Relaxed structures from a DFT study of CH3C(C)C(C)CHCHCC adsorbed on Ru(0001)

They can include metastable forms and reference structures, such as a clean host or a free molecule. Learned potentials proposed many of the starting structures, and made any amorphous part.

A slab (C9H5Ru64), relaxed in rev-vdW-DF2 with the first 32 atoms held:
78
Lattice="10.8425 0 0 -5.4212 9.3898 0 0 0 25" pbc="T T F"
Ru 0 1.565 6
Ru 2.711 1.565 6
Ru 5.421 1.565 6
Ru 8.132 1.565 6
Ru -1.355 3.912 6
Ru 1.355 3.912 6
Ru 4.066 3.912 6
Ru 6.777 3.912 6
Ru -2.711 6.26 6
Ru 0 6.26 6
Ru 2.711 6.26 6
Ru 5.421 6.26 6
Ru -4.066 8.607 6
Ru -1.355 8.607 6
Ru 1.355 8.607 6
Ru 4.066 8.607 6
Ru 1.355 0.783 8.138
Ru 4.066 0.783 8.138
Ru 6.777 0.783 8.138
Ru 9.487 0.783 8.138
Ru 0 3.13 8.138
Ru 2.711 3.13 8.138
Ru 5.421 3.13 8.138
Ru 8.132 3.13 8.138
Ru -1.355 5.477 8.138
Ru 1.355 5.477 8.138
Ru 4.066 5.477 8.138
Ru 6.777 5.477 8.138
Ru -2.711 7.825 8.138
Ru 0 7.825 8.138
Ru 2.711 7.825 8.138
Ru 5.421 7.825 8.138
Ru 4.046 3.913 10.234
Ru 5.424 6.217 10.233
Ru -4.05 8.597 10.242
Ru 4.064 8.601 10.249
Ru 0.006 1.576 10.273
Ru 2.729 1.561 10.278
Ru 5.428 1.569 10.274
Ru 8.128 1.563 10.277
Ru -1.342 3.917 10.263
Ru 1.362 3.905 10.272
Ru 6.784 3.901 10.271
Ru -2.705 6.258 10.275
Ru 0.003 6.26 10.276
Ru 2.727 6.272 10.278
Ru -1.351 8.607 10.28
Ru 1.375 8.591 10.267
Ru 4.08 0.771 12.338
Ru 2.714 3.127 12.321
Ru 0.028 3.167 12.33
Ru 4.079 5.433 12.317
Ru -1.358 5.49 12.331
Ru 1.372 5.498 12.333
Ru 6.782 5.477 12.333
Ru 0.013 7.828 12.331
Ru 1.36 0.843 12.377
Ru 6.776 0.765 12.415
Ru 9.518 0.843 12.405
Ru 8.175 3.117 12.401
Ru 5.385 3.161 12.39
Ru 5.434 7.739 12.359
Ru -2.658 7.814 12.431
Ru 2.704 7.824 12.454
C -4.07 8.56 13.634
C 4.155 8.59 13.64
C 6.558 2.469 13.753
C 7.689 1.858 14.166
C 0.816 0.108 14.561
C 10.172 0.15 14.555
H 2.682 0.696 15.444
C 8.293 1.544 15.429
C 9.442 0.847 15.603
C 1.608 0.75 15.666
H 1.328 1.805 15.805
H 7.776 1.942 16.308
H 1.427 0.223 16.621
H 9.861 0.791 16.613

A slab (C9H5Ru64), relaxed in rev-vdW-DF2 with the first 32 atoms held:
78
Lattice="10.8425 0 0 -5.4212 9.3898 0 0 0 25" pbc="T T F"
Ru 0 1.565 6
Ru 2.711 1.565 6
Ru 5.421 1.565 6
Ru 8.132 1.565 6
Ru -1.355 3.912 6
Ru 1.355 3.912 6
Ru 4.066 3.912 6
Ru 6.777 3.912 6
Ru -2.711 6.26 6
Ru 0 6.26 6
Ru 2.711 6.26 6
Ru 5.421 6.26 6
Ru -4.066 8.607 6
Ru -1.355 8.607 6
Ru 1.355 8.607 6
Ru 4.066 8.607 6
Ru 1.355 0.783 8.138
Ru 4.066 0.783 8.138
Ru 6.777 0.783 8.138
Ru 9.487 0.783 8.138
Ru 0 3.13 8.138
Ru 2.711 3.13 8.138
Ru 5.421 3.13 8.138
Ru 8.132 3.13 8.138
Ru -1.355 5.477 8.138
Ru 1.355 5.477 8.138
Ru 4.066 5.477 8.138
Ru 6.777 5.477 8.138
Ru -2.711 7.825 8.138
Ru 0 7.825 8.138
Ru 2.711 7.825 8.138
Ru 5.421 7.825 8.138
Ru 2.713 1.546 10.238
Ru -1.371 3.92 10.248
Ru -1.354 8.579 10.236
Ru 0.011 1.531 10.257
Ru 5.431 1.56 10.261
Ru 8.112 1.58 10.303
Ru 1.362 3.914 10.258
Ru 4.087 3.929 10.257
Ru 6.8 3.908 10.28
Ru -2.707 6.242 10.28
Ru 0.002 6.247 10.285
Ru 2.717 6.265 10.274
Ru 5.417 6.266 10.27
Ru -4.053 8.611 10.273
Ru 1.354 8.626 10.287
Ru 4.064 8.602 10.273
Ru 9.478 0.742 12.33
Ru 0.057 3.105 12.299
Ru 2.738 3.212 12.331
Ru 1.396 5.504 12.328
Ru 4.07 5.525 12.326
Ru 6.742 5.504 12.331
Ru -2.699 7.777 12.331
Ru -0.009 7.804 12.335
Ru 5.44 7.847 12.336
Ru 2.696 7.856 12.335
Ru 1.287 0.748 12.422
Ru 4.056 0.715 12.394
Ru 5.417 3.209 12.384
Ru -1.337 5.541 12.424
Ru 6.755 0.833 12.493
Ru 8.172 3.143 12.457
C 2.674 1.564 13.576
C 5.271 1.624 13.712
C -1.23 3.918 13.728
C 0.008 3.622 14.261
C 3.132 2.585 14.498
C 4.646 2.581 14.576
C 0.926 3.721 15.316
C 2.288 3.374 15.36
H 6.447 3.211 15.557
C 5.361 3.289 15.693
H 5.092 4.356 15.739
H 2.809 3.794 16.228
H 0.555 4.226 16.216
H 5.095 2.832 16.663

A slab (C9H5Ru64), relaxed in rev-vdW-DF2 with the first 32 atoms held:
78
Lattice="10.8425 0 0 -5.4212 9.3898 0 0 0 25" pbc="T T F"
Ru 0 1.565 6
Ru 2.711 1.565 6
Ru 5.421 1.565 6
Ru 8.132 1.565 6
Ru -1.355 3.912 6
Ru 1.355 3.912 6
Ru 4.066 3.912 6
Ru 6.777 3.912 6
Ru -2.711 6.26 6
Ru 0 6.26 6
Ru 2.711 6.26 6
Ru 5.421 6.26 6
Ru -4.066 8.607 6
Ru -1.355 8.607 6
Ru 1.355 8.607 6
Ru 4.066 8.607 6
Ru 1.355 0.783 8.138
Ru 4.066 0.783 8.138
Ru 6.777 0.783 8.138
Ru 9.487 0.783 8.138
Ru 0 3.13 8.138
Ru 2.711 3.13 8.138
Ru 5.421 3.13 8.138
Ru 8.132 3.13 8.138
Ru -1.355 5.477 8.138
Ru 1.355 5.477 8.138
Ru 4.066 5.477 8.138
Ru 6.777 5.477 8.138
Ru -2.711 7.825 8.138
Ru 0 7.825 8.138
Ru 2.711 7.825 8.138
Ru 5.421 7.825 8.138
Ru 8.114 1.571 10.246
Ru 2.711 6.247 10.235
Ru 1.335 8.62 10.238
Ru 0.014 1.558 10.256
Ru 2.707 1.563 10.279
Ru 5.442 1.562 10.273
Ru -1.343 3.906 10.28
Ru 1.351 3.915 10.281
Ru 4.064 3.918 10.282
Ru 6.776 3.913 10.263
Ru 0.016 6.247 10.275
Ru -2.702 6.253 10.27
Ru 5.433 6.261 10.278
Ru -4.071 8.603 10.282
Ru -1.356 8.605 10.271
Ru 4.064 8.582 10.271
Ru 4.084 0.787 12.332
Ru 2.751 3.103 12.322
Ru 5.392 3.143 12.325
Ru -1.319 5.445 12.341
Ru 6.816 5.452 12.331
Ru -2.69 7.816 12.327
Ru -0.014 7.848 12.322
Ru 2.698 7.821 12.333
Ru 1.471 0.732 12.387
Ru 9.478 0.725 12.351
Ru 6.719 0.758 12.397
Ru 0.009 3.198 12.429
Ru 8.126 3.216 12.404
Ru 1.312 5.448 12.444
Ru 4.139 5.424 12.368
Ru 5.47 7.808 12.547
C 0.111 1.585 13.591
C 8.082 1.669 13.635
C 2.709 6.144 13.695
C 3.636 7.1 14.027
C 10.174 0.67 14.411
C 8.747 0.872 14.614
C 4.829 7.466 14.715
C 5.421 8.761 14.688
H -4.433 8.835 15.151
H 5.349 6.683 15.277
H 1.825 8.831 15.281
C 7.981 0.149 15.688
H 7.42 0.908 16.257
H 3.232 9.006 16.372

A slab (C9H5Ru64), relaxed in rev-vdW-DF2 with the first 32 atoms held:
78
Lattice="10.8425 0 0 -5.4212 9.3898 0 0 0 25" pbc="T T F"
Ru 0 1.565 6
Ru 2.711 1.565 6
Ru 5.421 1.565 6
Ru 8.132 1.565 6
Ru -1.355 3.912 6
Ru 1.355 3.912 6
Ru 4.066 3.912 6
Ru 6.777 3.912 6
Ru -2.711 6.26 6
Ru 0 6.26 6
Ru 2.711 6.26 6
Ru 5.421 6.26 6
Ru -4.066 8.607 6
Ru -1.355 8.607 6
Ru 1.355 8.607 6
Ru 4.066 8.607 6
Ru 1.355 0.783 8.138
Ru 4.066 0.783 8.138
Ru 6.777 0.783 8.138
Ru 9.487 0.783 8.138
Ru 0 3.13 8.138
Ru 2.711 3.13 8.138
Ru 5.421 3.13 8.138
Ru 8.132 3.13 8.138
Ru -1.355 5.477 8.138
Ru 1.355 5.477 8.138
Ru 4.066 5.477 8.138
Ru 6.777 5.477 8.138
Ru -2.711 7.825 8.138
Ru 0 7.825 8.138
Ru 2.711 7.825 8.138
Ru 5.421 7.825 8.138
Ru 4.071 3.899 10.235
Ru 6.793 3.925 10.23
Ru -4.052 8.601 10.239
Ru 1.342 8.609 10.24
Ru 5.436 1.546 10.257
Ru 0.006 1.557 10.271
Ru 2.709 1.555 10.282
Ru 8.129 1.555 10.273
Ru -1.339 3.908 10.26
Ru 1.371 3.918 10.275
Ru 2.728 6.246 10.293
Ru -2.703 6.265 10.27
Ru 0.003 6.253 10.275
Ru 5.411 6.256 10.291
Ru -1.349 8.598 10.286
Ru 4.069 8.599 10.278
Ru 1.337 0.763 12.323
Ru 9.469 0.819 12.337
Ru 0.007 3.129 12.33
Ru 5.492 3.102 12.328
Ru 8.152 3.153 12.318
Ru -1.365 5.458 12.324
Ru 1.288 5.473 12.347
Ru 6.837 5.465 12.329
Ru -2.734 7.816 12.327
Ru 0.014 7.782 12.327
Ru 4.014 0.731 12.398
Ru 6.792 0.743 12.442
Ru 2.621 3.062 12.379
Ru 2.698 7.843 12.409
Ru 5.42 7.829 12.421
Ru 4.061 5.454 12.582
C 4.102 3.744 13.588
C 5.434 1.562 13.693
C 4.042 7.236 13.804
C 4.012 6.122 14.569
C 4.796 1.873 14.915
C 4.254 3.23 14.918
C 3.993 5.502 15.804
H -0.227 9.386 15.864
C 4.115 4.111 15.999
C 4.834 0.999 16.126
H 3.84 0.916 16.593
H 3.941 6.146 16.687
H 5.52 1.422 16.881
H 4.202 3.737 17.022

A slab (C9H5Ru64), relaxed in rev-vdW-DF2 with the first 32 atoms held:
78
Lattice="10.8425 0 0 -5.4212 9.3898 0 0 0 25" pbc="T T F"
Ru 0 1.565 6
Ru 2.711 1.565 6
Ru 5.421 1.565 6
Ru 8.132 1.565 6
Ru -1.355 3.912 6
Ru 1.355 3.912 6
Ru 4.066 3.912 6
Ru 6.777 3.912 6
Ru -2.711 6.26 6
Ru 0 6.26 6
Ru 2.711 6.26 6
Ru 5.421 6.26 6
Ru -4.066 8.607 6
Ru -1.355 8.607 6
Ru 1.355 8.607 6
Ru 4.066 8.607 6
Ru 1.355 0.783 8.138
Ru 4.066 0.783 8.138
Ru 6.777 0.783 8.138
Ru 9.487 0.783 8.138
Ru 0 3.13 8.138
Ru 2.711 3.13 8.138
Ru 5.421 3.13 8.138
Ru 8.132 3.13 8.138
Ru -1.355 5.477 8.138
Ru 1.355 5.477 8.138
Ru 4.066 5.477 8.138
Ru 6.777 5.477 8.138
Ru -2.711 7.825 8.138
Ru 0 7.825 8.138
Ru 2.711 7.825 8.138
Ru 5.421 7.825 8.138
Ru 6.791 3.9 10.245
Ru -2.68 6.281 10.227
Ru 0.013 1.567 10.254
Ru 2.718 1.551 10.27
Ru 5.425 1.556 10.276
Ru 8.131 1.572 10.272
Ru -1.359 3.908 10.263
Ru 1.359 3.913 10.274
Ru 4.054 3.893 10.266
Ru 0.024 6.259 10.268
Ru 2.727 6.27 10.29
Ru 5.436 6.269 10.251
Ru -4.092 8.587 10.299
Ru -1.35 8.608 10.275
Ru 1.35 8.593 10.26
Ru 4.083 8.598 10.267
Ru 6.745 0.747 12.323
Ru 1.372 0.776 12.339
Ru 4.063 0.767 12.328
Ru -0.024 3.141 12.327
Ru 2.669 3.091 12.322
Ru -1.319 5.497 12.32
Ru 1.348 5.463 12.336
Ru -2.692 7.841 12.33
Ru -0.014 7.807 12.327
Ru 9.493 0.893 12.371
Ru 5.354 3.09 12.377
Ru 8.141 3.1 12.435
Ru 4.005 5.386 12.37
Ru 6.87 5.471 12.354
Ru 2.65 7.797 12.415
Ru 5.375 7.805 12.632
C 5.553 6.102 13.626
C 6.776 3.902 13.659
C 3.869 9.031 13.788
C 3.843 7.81 14.317
C 5.696 3.911 14.592
C 5.006 5.222 14.611
H 6.052 1.986 15.474
C 3.607 7.009 15.464
C 4.096 5.732 15.592
C 5.492 2.906 15.69
H 4.429 2.646 15.807
H 2.96 7.438 16.233
H 3.814 5.121 16.451
H 5.85 3.315 16.651
